Relaxed crystal structures

AgAuSe4 (P21/m), relaxed in r2SCAN+rVV10:
{"group": "P2_1/m", "cell": {"a": 4.313, "b": 7.688, "c": 8.465, "beta": 93.62}, "sites": [["Ag", "2e", 0.4805, 0.25, 0.6521], ["Au", "2a", 0, 0, 0], ["Se", "2e", 0.3468, 0.25, 0.9481], ["Se", "2e", 0.4034, 0.25, 0.3464], ["Se", "4f", 0.0615, 0.0071, 0.2953]]}

AgAuSe2 (C2/m), relaxed in r2SCAN+rVV10:
{"group": "C2/m", "cell": {"a": 7.754, "b": 3.717, "c": 6.764, "beta": 113.67}, "sites": [["Ag", "2a", 0, 0, 0], ["Au", "2d", 0, 0.5, 0.5], ["Se", "4i", 0.1744, 0, 0.7492]]}

PdAuSe4 (P2/m), relaxed in r2SCAN+rVV10:
{"group": "P2/m", "cell": {"a": 7.123, "b": 3.77, "c": 4.882, "beta": 91.38}, "sites": [["Au", "1a", 0, 0, 0], ["Pd", "1e", 0.5, 0.5, 0], ["Se", "2m", 0.3904, 0, 0.3142], ["Se", "2n", 0.8254, 0.5, 0.2245]]}

PdAuSe4 (C2/m), no spin, relaxed in r2SCAN+rVV10:
{"group": "I2/m", "cell": {"a": 6.679, "b": 3.794, "c": 9.689, "beta": 90}, "sites": [["Au", "2a", 0, 0, 0], ["Pd", "2c", 0.5, 0.5, 0], ["Se", "4i", 0.3281, 0, 0.1285], ["Se", "4i", 0.3067, 0, 0.6515]]}

Pd2AuSe6 (R-3), relaxed in r2SCAN+rVV10:
{"group": "R-3", "cell": {"a": 6.587, "c": 14.451}, "sites": [["Au", "3a", 0, 0, 0], ["Pd", "6c", 0, 0, 0.3329], ["Se", "18f", 0.3424, -0.0017, 0.0911]]}

Pt2AuSe6 (C2/m), relaxed in r2SCAN+rVV10:
{"group": "C2/m", "cell": {"a": 19.956, "b": 3.772, "c": 4.948, "beta": 89.25}, "sites": [["Au", "2a", 0, 0, 0], ["Pt", "4i", 0.3316, 0, -0.0102], ["Se", "4i", 0.1172, 0, 0.2802], ["Se", "4i", 0.7785, 0, 0.2557], ["Se", "4i", 0.4381, 0, 0.2569]]}

Pt2AuSe6 (C2/m), relaxed in r2SCAN:
{"group": "C2/m", "cell": {"a": 20.468, "b": 3.743, "c": 5.133, "beta": 87.53}, "sites": [["Au", "2a", 0, 0, 0], ["Pt", "4i", 0.3303, 0, -0.0316], ["Se", "4i", 0.1248, 0, 0.3072], ["Se", "4i", 0.7801, 0, 0.2409], ["Se", "4i", 0.4345, 0, 0.2161]]}

Pt7Au3Se20 (P2/m), relaxed in r2SCAN+rVV10:
{"group": "P2/m", "cell": {"a": 33.685, "b": 3.752, "c": 4.925, "beta": 90.04}, "sites": [["Au", "1a", 0, 0, 0], ["Au", "2n", 0.299, 0.5, 0.026], ["Pt", "2n", 0.1008, 0.5, 0.022], ["Pt", "2m", 0.1981, 0, 0.9985], ["Pt", "2m", 0.4017, 0, 0.0278], ["Pt", "1e", 0.5, 0.5, 0], ["Se", "2m", 0.0721, 0, 0.2957], ["Se", "2n", 0.1671, 0.5, 0.2672], ["Se", "2m", 0.2621, 0, 0.2699], ["Se", "2n", 0.3754, 0.5, 0.3169], ["Se", "2m", 0.4684, 0, 0.2541], ["Se", "2n", 0.5698, 0.5, 0.2574], ["Se", "2m", 0.6642, 0, 0.2149], ["Se", "2n", 0.7736, 0.5, 0.2776], ["Se", "2m", 0.8682, 0, 0.2463], ["Se", "2n", 0.9634, 0.5, 0.2483]]}

Pt7Au3Se20 (C2/m), no spin, relaxed in r2SCAN+rVV10:
{"group": "I2/m", "cell": {"a": 32.993, "b": 3.774, "c": 16.541, "beta": 142.95}, "sites": [["Au", "2a", 0, 0, 0], ["Au", "4i", 0.2996, 0.5, -0.001], ["Pt", "4i", 0.1045, 0.5, 0.0073], ["Pt", "4i", 0.2022, 0, 1.0057], ["Pt", "4i", 0.3979, 0, -0.0104], ["Pt", "2c", 0.5, 0.5, 0], ["Se", "4i", 0.1262, 0, 0.14], ["Se", "4i", 0.2212, 0.5, 0.134], ["Se", "4i", 0.3205, 0, 0.142], ["Se", "4i", 0.4161, 0.5, 0.1182], ["Se", "4i", 0.5164, 0, 0.1256], ["Se", "4i", 0.6184, 0.5, 0.1351], ["Se", "4i", 0.7223, 0, 0.1503], ["Se", "4i", 0.8191, 0.5, 0.1255], ["Se", "4i", 0.9153, 0, 0.1227], ["Se", "4i", 0.0138, 0.5, 0.1273]]}

Pt7Au3Se20 (C2/m), relaxed in r2SCAN+rVV10:
{"group": "I2/m", "cell": {"a": 32.993, "b": 3.774, "c": 16.542, "beta": 142.94}, "sites": [["Au", "2a", 0, 0, 0], ["Au", "4i", 0.2995, 0.5, -0.0011], ["Pt", "4i", 0.1045, 0.5, 0.0074], ["Pt", "4i", 0.2022, 0, 0.0057], ["Pt", "4i", 0.3978, 0, -0.0105], ["Pt", "2c", 0.5, 0.5, 0], ["Se", "4i", 0.1262, 0, 0.14], ["Se", "4i", 0.2212, 0.5, 0.134], ["Se", "4i", 0.3205, 0, 0.1419], ["Se", "4i", 0.4161, 0.5, 0.118], ["Se", "4i", 0.5164, 0, 0.1255], ["Se", "4i", 0.6184, 0.5, 0.1351], ["Se", "4i", 0.7224, 0, 0.1503], ["Se", "4i", 0.8192, 0.5, 0.1256], ["Se", "4i", 0.9153, 0, 0.1227], ["Se", "4i", 0.0138, 0.5, 0.1273]]}
